Relaxed surfaces of Y4Al2N (I4/mmm)

Miller indices refer to the conventional cell with roughly a = 4.6 Å, c = 15.4 Å. A slab's termination, or an adsorbate's site, needn't be the most stable one. Unless it was free, the lattice is the bulk crystal's, which may come from another functional.

A (101) slab (16 Al, 8 N and 32 Y atoms), relaxed in PBEsol with the first 30 atoms held:
56
Lattice="4.6585 0 0 0 15.9018 0 0 0 33.1165" pbc="T T F"
Y 2.329 7.269 12.104
Y 0 15.219 12.104
Al 2.329 1.26 12.699
Al 0 9.21 12.699
Y 2.329 4.194 13.598
Y 0 12.145 13.598
Y 0 6.586 14.331
N 2.329 6.586 14.331
N 0 14.537 14.331
Y 2.329 14.537 14.331
Y 0 1.028 15.064
Y 2.329 8.978 15.064
Al 0 3.962 15.963
Al 2.329 11.913 15.963
Y 2.329 5.904 16.558
Y 0 13.855 16.558
Al 0 7.846 17.153
Al 2.329 15.797 17.153
Y 2.329 2.829 18.052
Y 0 10.78 18.052
Y 0 5.221 18.785
N 2.329 5.221 18.785
N 0 13.172 18.785
Y 2.329 13.172 18.785
Y 2.329 7.614 19.518
Y 0 15.565 19.518
Al 0 2.597 20.417
Al 2.329 10.548 20.417
Y 2.329 4.539 21.012
Y 0 12.49 21.012
Y 0 3.055 8.537
Y 2.329 6.697 8.684
Y 0 15.085 8.651
N 0 1.105 9.736
Y 0 8.728 9.811
Y 2.329 1.04 9.886
N 2.329 8.508 9.882
Al 2.329 4.188 10.374
Al 0 12.413 10.407
Al 2.329 13.777 10.643
Al 0 5.596 10.781
Y 2.329 10.623 11.244
Y 0 2.691 11.699
Y 2.329 1.166 21.417
Y 0 9.135 21.872
Al 2.329 14.163 22.335
Al 0 5.982 22.474
Al 2.329 7.346 22.71
Al 0 15.571 22.743
Y 0 2.817 23.23
N 0 11.251 23.234
Y 2.329 11.031 23.306
N 2.329 2.751 23.38
Y 0 13.061 24.433
Y 2.329 4.674 24.466
Y 2.329 0.801 24.58

A (101) slab (24 Al, 12 N and 48 Y atoms), relaxed in PBEsol with the first 30 atoms held:
84
Lattice="4.6585 0 0 0 15.9018 0 0 0 42.0247" pbc="T T F"
Y 2.329 5.904 16.558
Y 0 13.855 16.558
Al 0 7.846 17.153
Al 2.329 15.797 17.153
Y 2.329 2.829 18.052
Y 0 10.78 18.052
Y 0 5.221 18.785
N 2.329 5.221 18.785
N 0 13.172 18.785
Y 2.329 13.172 18.785
Y 2.329 7.614 19.518
Y 0 15.565 19.518
Al 0 2.597 20.417
Al 2.329 10.548 20.417
Y 2.329 4.539 21.012
Y 0 12.49 21.012
Al 0 6.481 21.607
Al 2.329 14.432 21.607
Y 2.329 1.464 22.506
Y 0 9.415 22.506
Y 0 3.857 23.239
N 2.329 3.857 23.239
N 0 11.808 23.239
Y 2.329 11.808 23.239
Y 2.329 6.249 23.972
Y 0 14.2 23.972
Al 0 1.232 24.871
Al 2.329 9.183 24.871
Y 2.329 3.174 25.466
Y 0 11.125 25.466
Y 2.329 6.708 8.704
Y 0 3.029 8.803
Y 0 15.252 8.806
N 2.329 8.53 9.897
Y 0 8.802 9.87
N 0 1.15 10.13
Y 2.329 1.12 10.301
Al 0 12.453 10.531
Al 2.329 4.249 10.575
Al 2.329 13.829 10.648
Al 0 5.612 10.8
Y 2.329 10.693 11.379
Y 0 2.776 12.048
Y 2.329 7.287 11.98
Y 0 15.294 12.088
Al 0 9.224 12.854
Al 2.329 1.266 13.259
Y 0 12.092 13.819
Y 2.329 4.256 13.876
Y 0 6.581 14.268
N 2.329 6.616 14.262
N 0 14.427 14.267
Y 2.329 14.431 14.273
Y 2.329 8.927 15.082
Y 0 0.939 15.27
Al 0 3.95 15.883
Al 2.329 11.871 15.977
Al 0 5.159 26.047
Al 2.329 13.08 26.141
Y 2.329 0.188 26.755
Y 0 8.102 26.943
Y 0 2.598 27.751
N 2.329 2.602 27.758
N 0 10.413 27.763
Y 2.329 10.448 27.757
Y 0 12.773 28.148
Y 2.329 4.937 28.206
Al 0 15.763 28.766
Al 2.329 7.805 29.171
Y 2.329 1.735 29.937
Y 0 9.742 30.045
Y 2.329 14.253 29.977
Y 0 6.336 30.646
Al 2.329 11.417 31.224
Al 0 3.2 31.376
Al 0 12.78 31.45
Al 2.329 4.576 31.494
Y 0 0.007 31.724
N 2.329 15.879 31.895
N 0 8.499 32.127
Y 2.329 8.227 32.155
Y 2.329 1.777 33.219
Y 2.329 14.001 33.222
Y 0 10.322 33.32

A (001) slab (4 Al, 2 N and 8 Y atoms), relaxed in PBEsol:
14
Lattice="4.6585 0 0 0 4.6585 0 0 0 27.9062" pbc="T T F"
Y 0 0 7.797
Al 2.329 2.329 8.057
N 0 0 10.103
Y 2.329 0 10.139
Y 0 2.329 10.139
Al 2.329 2.329 12.178
Y 0 0 12.654
Y 2.329 2.329 15.252
Al 0 0 15.728
Y 2.329 0 17.767
Y 0 2.329 17.767
N 2.329 2.329 17.803
Al 0 0 19.849
Y 2.329 2.329 20.11

A (114) slab (10 Al, 5 N and 20 Y atoms), relaxed in PBEsol:
35
Lattice="6.5881 0 0 3.2941 10.0596 0 0 0 27.7467" pbc="T T F"
Y 1.017 1.598 8.036
N 6.447 0.418 9.248
Y 4.717 3.643 9.276
Y 6.486 6.343 9.701
Y 7.939 9.239 9.825
Al 3.13 6.183 9.924
Al 1.525 3.906 9.958
Y 4.62 8.956 10.089
Al 2.93 1.583 10.378
Y 6.369 1.636 11.22
N 6.46 8.021 11.298
Al 6.501 4.326 12.309
Y 3.278 3.859 12.402
Y 4.878 6.829 12.624
Y 8.163 6.887 12.556
Al 3.184 9.354 12.834
Y 6.447 9.833 12.869
N 3.192 5.745 13.873
Y 6.447 1.657 14.877
Al 3.184 2.135 14.913
Y 4.878 4.661 15.123
Y 1.575 4.603 15.191
Y 3.278 7.631 15.344
Al 6.501 7.164 15.437
N 6.46 3.469 16.449
Y 6.369 9.853 16.527
Al 9.518 9.907 17.369
Y 4.62 2.534 17.658
Al 3.13 5.307 17.822
Al 8.113 7.583 17.788
Y 1.351 2.251 17.921
Y 6.486 5.147 18.046
N 3.153 1.012 18.499
Y 4.717 7.847 18.471
Y 7.605 9.892 19.711

A (116) slab (12 Al, 6 N and 24 Y atoms), relaxed in PBEsol:
42
Lattice="6.5881 0 0 0 12.4679 0 0 0 27.3509" pbc="T T F"
Y 0.956 1.638 8.088
Y 3.206 8.233 8.886
Al 6.449 8.56 8.999
N 6.471 0.193 9.061
Y 4.69 11.3 9.295
Y 4.661 3.528 9.627
Y 1.398 11.049 9.588
Al 2.966 1.198 10.341
Al 1.489 3.53 10.417
N 3.217 9.861 10.52
Y 6.513 6.025 10.696
Al 3.153 5.822 10.94
Y 6.285 1.088 11.184
Y 4.94 8.691 11.635
Y 1.678 8.535 11.756
Al 6.585 10.993 12.411
Y 3.221 11.439 12.49
N 6.51 7.275 12.673
Y 3.281 3.072 12.789
Al 6.512 3.49 12.856
Y 4.822 5.973 13.63
Y 1.528 5.908 13.721
Al 3.218 8.392 14.495
Y 6.575 8.809 14.561
N 3.216 4.607 14.678
Y 6.515 0.442 14.861
Al 3.291 0.888 14.94
Y 4.972 3.347 15.595
Y 1.646 3.19 15.716
Y 2.991 10.793 16.167
Al 6.447 6.059 16.411
Y 3.218 5.856 16.655
N 6.511 2.021 16.831
Al 4.783 8.352 16.934
Al 6.26 10.683 17.01
Y 1.367 8.353 17.724
Y 4.692 0.832 17.763
Y 1.396 0.581 18.056
N 3.177 11.689 18.29
Al 3.155 3.322 18.352
Y 6.5 3.648 18.465
Y 4.25 10.243 19.263

A (323) slab (18 Al, 9 N and 36 Y atoms), relaxed in PBEsol with the first 25 atoms held:
63
Lattice="10.5852 0 0 0.6909 12.4488 0 0 0 26.4437" pbc="T T F"
Al 7.609 6.182 11.282
Y 2.563 3.78 11.406
N 8.201 10.005 11.406
Al 8.101 1.378 11.53
Y 9.813 4.186 12.04
Y 4.613 6.281 12.032
Y 9.998 8.377 12.024
Al 1.124 11.184 12.534
N 1.025 2.558 12.658
Y 6.663 8.782 12.658
Al 1.617 6.38 12.782
Y 2.822 0.93 13.276
Y 3.329 9.188 13.292
Y 8.713 11.284 13.284
Al 4.534 3.738 13.786
Y 10.073 1.336 13.91
N 5.125 7.56 13.91
Al 5.717 11.383 14.034
Y 6.738 1.741 14.544
Y 1.538 3.837 14.536
Y 6.922 5.933 14.528
Al 8.634 8.74 15.038
N 8.535 0.114 15.162
Y 3.588 6.338 15.162
Al 9.127 3.936 15.286
Y 1.089 0.833 7.694
Y 3.784 3.501 8.325
N 9.905 0.722 8.707
Y 8.628 2.454 8.758
Al 0.878 3.733 8.815
Al 5.948 1.049 8.903
Y 5.893 5.947 8.876
Al 11.065 8.887 9.139
Y 9.767 6.142 9.169
N 7.789 6.853 9.198
Y 7.699 8.974 9.399
Y 2.526 6.603 9.614
Y 9.719 11.464 9.885
Al 3.484 1.041 10
N 4.243 4.823 10.083
Y 2.822 10.699 10.104
Al 4.842 8.62 10.218
Y 0.553 1.293 10.792
Y 5.865 3.336 11.08
Y 6.35 11.627 11.127
Y 10.775 6.64 15.538
Y 0.631 11.061 15.483
Y 5.443 8.851 15.819
Al 1.55 1.304 16.29
Al 2.399 8.885 16.435
N 1.915 5.165 16.508
Y 7.829 11.234 16.521
Y 3.826 3.466 16.912
Y 9.08 1.27 17.07
Y 4.605 11.623 17.203
Al 10.414 8.974 17.44
Al 6.048 1.461 17.552
Y 7.352 4.196 17.644
Al 5.338 6.282 17.571
N 6.207 10.061 17.577
Y 0.507 3.883 17.697
Y 7.496 8.36 18.142
Y 2.383 6.544 18.193

A (314) slab (32 Al, 16 N and 64 Y atoms), relaxed in PBEsol with the first 38 atoms held:
112
Lattice="14.7315 0 0 -2.9463 16.3061 0 0 0 26.2888" pbc="T T F"
Al 11.785 7.324 11.131
Al 10.312 15.477 11.131
Y 4.419 6.885 11.301
Y 2.946 15.038 11.301
N 1.473 1.597 11.771
N 0 9.75 11.771
Y 11.785 4.462 12.24
Y 10.312 12.615 12.24
Al 4.419 4.023 12.41
Al 2.946 12.176 12.41
Y 6.629 1.863 12.458
Y 13.995 1.863 12.458
Al 7.366 7.856 12.505
Y 5.156 10.016 12.458
Y 12.522 10.016 12.458
Al 5.893 16.009 12.505
Y 0 7.417 12.675
Y -1.473 15.57 12.675
N 11.785 2.129 13.144
N 10.312 10.282 13.144
Y 7.366 4.995 13.614
Y 5.893 13.148 13.614
Y 2.21 2.396 13.831
Y 9.575 2.396 13.831
Al 0 4.556 13.784
Y 0.737 10.549 13.831
Y 8.102 10.549 13.831
Al -1.473 12.709 13.784
Al 4.419 0.236 13.878
Al 2.946 8.389 13.878
Y 10.312 7.949 14.049
Y 8.839 16.103 14.049
N 7.366 2.662 14.518
N 5.893 10.815 14.518
Y 2.946 5.527 14.987
Y 1.473 13.68 14.987
Al 10.312 5.088 15.158
Al 8.839 13.241 15.158
Y 10.863 8.275 8.319
Y 5.156 0.241 8.369
Y 12.216 0.183 8.351
Y 3.66 8.395 8.358
Al 5.772 6.216 8.534
Y 10.451 3.418 8.616
Y 8.967 11.227 8.576
Al 4.344 14.387 8.583
N 10.341 1.299 8.879
N 8.931 9.016 8.931
Al 2.044 13.098 9.136
N 11.137 15.703 9.101
Al 3.497 4.915 9.168
Y 13.469 5.703 9.284
Y 11.993 13.803 9.295
Y 8.207 0.806 9.458
Y 6.692 8.884 9.501
Y 0.794 0.915 9.6
Y -0.606 9.045 9.639
Al 11.792 10.901 9.632
Al 13.27 2.885 9.698
Y 6.116 3.532 9.789
Al 1.574 6.795 9.847
Y 4.636 11.647 9.755
Al 0.125 14.946 9.875
N 5.92 1.12 10.237
Y 8.754 6.335 10.166
N 4.439 9.244 10.245
Y 7.216 14.34 10.358
Y 11.001 1.295 11.14
Y 3.708 1.387 11.067
Y 1.412 4.023 11.134
Y 2.244 9.546 11.072
Al 7.402 11.56 11.088
Y -0.047 12.139 11.103
Al 8.842 3.558 11.155
Y 9.567 9.388 11.173
Y 12.53 3.024 15.116
Al -1.476 8.853 15.133
Y 11.096 11.117 15.149
Y 7.412 0.273 15.185
Al -0.037 0.852 15.2
Y 5.122 2.865 15.217
Y 5.953 8.389 15.154
Y 3.658 11.025 15.222
Y 11.935 14.378 15.93
N 2.927 3.168 16.043
Y 13.344 6.077 16.123
N 1.446 11.292 16.052
Al 5.792 5.617 16.442
Al 4.294 13.772 16.414
Y 2.729 0.765 16.534
Y 1.249 8.88 16.5
Y 7.972 3.367 16.65
Al 8.827 9.527 16.591
Al 10.305 1.51 16.657
Y 6.572 11.496 16.689
Y 0.674 3.528 16.787
Y -0.841 11.606 16.831
Y 8.628 6.709 17.004
Y 7.158 14.915 16.994
Al 3.868 7.497 17.121
N 8.014 13.015 17.188
Al 2.375 15.62 17.153
N 13.166 3.396 17.358
N 11.756 11.113 17.41
Y 13.131 1.185 17.713
Y 11.647 8.994 17.673
Al 0.075 14.331 17.705
Al 1.594 6.195 17.755
Y 3.706 4.017 17.931
Y 2.21 12.171 17.92
Y 9.882 12.229 17.938
Y 11.235 4.137 17.97

A (213) slab (12 Al, 6 N and 24 Y atoms), relaxed in PBEsol with the first 14 atoms held:
42
Lattice="8.2851 0 0 1.3097 10.3341 0 0 0 26.1013" pbc="T T F"
Al 7.529 1.146 11.504
N 5.666 4.532 11.695
Y 6.321 9.699 11.695
Al 3.802 7.918 11.886
Y 7.962 4.241 12.646
Y 2.06 0.789 12.671
Y 5.011 2.515 12.658
Al 7.529 7.446 13.431
N 4.356 0.498 13.622
Y 5.011 5.665 13.622
Al 2.492 3.884 13.813
Y 6.652 0.207 14.573
Y 2.06 7.089 14.598
Y 5.011 8.815 14.585
Y 7.78 7.372 7.957
Al 1.928 9.15 7.953
N 7.411 2.165 8.46
Y 6.381 0.299 8.631
Al 2.69 6.803 8.958
Y 1.08 1.983 9.096
Y 4.615 9.076 9.115
Y 6.294 3.604 9.514
N 6.948 8.548 9.629
Al 8.901 5.333 9.821
Al 3.932 1.643 10.021
Y 6.269 6.588 10.758
Y 9.179 8.425 10.899
Y 3.302 4.716 11.008
Al 6.242 3.421 15.288
Y 3.686 1.641 15.485
N 4.339 6.783 15.636
Al 2.533 10.254 15.833
Y 0.718 3.116 16.173
Y 6.734 6.434 16.305
Y 3.737 4.681 16.717
Al 6.131 9.686 17.302
Al 1.206 6.058 17.515
Y 3.809 7.834 17.585
N 3.687 2.577 17.674
Y 8.901 8.976 17.72
Y 5.816 2.147 17.957
Y 2.457 1.025 18.463
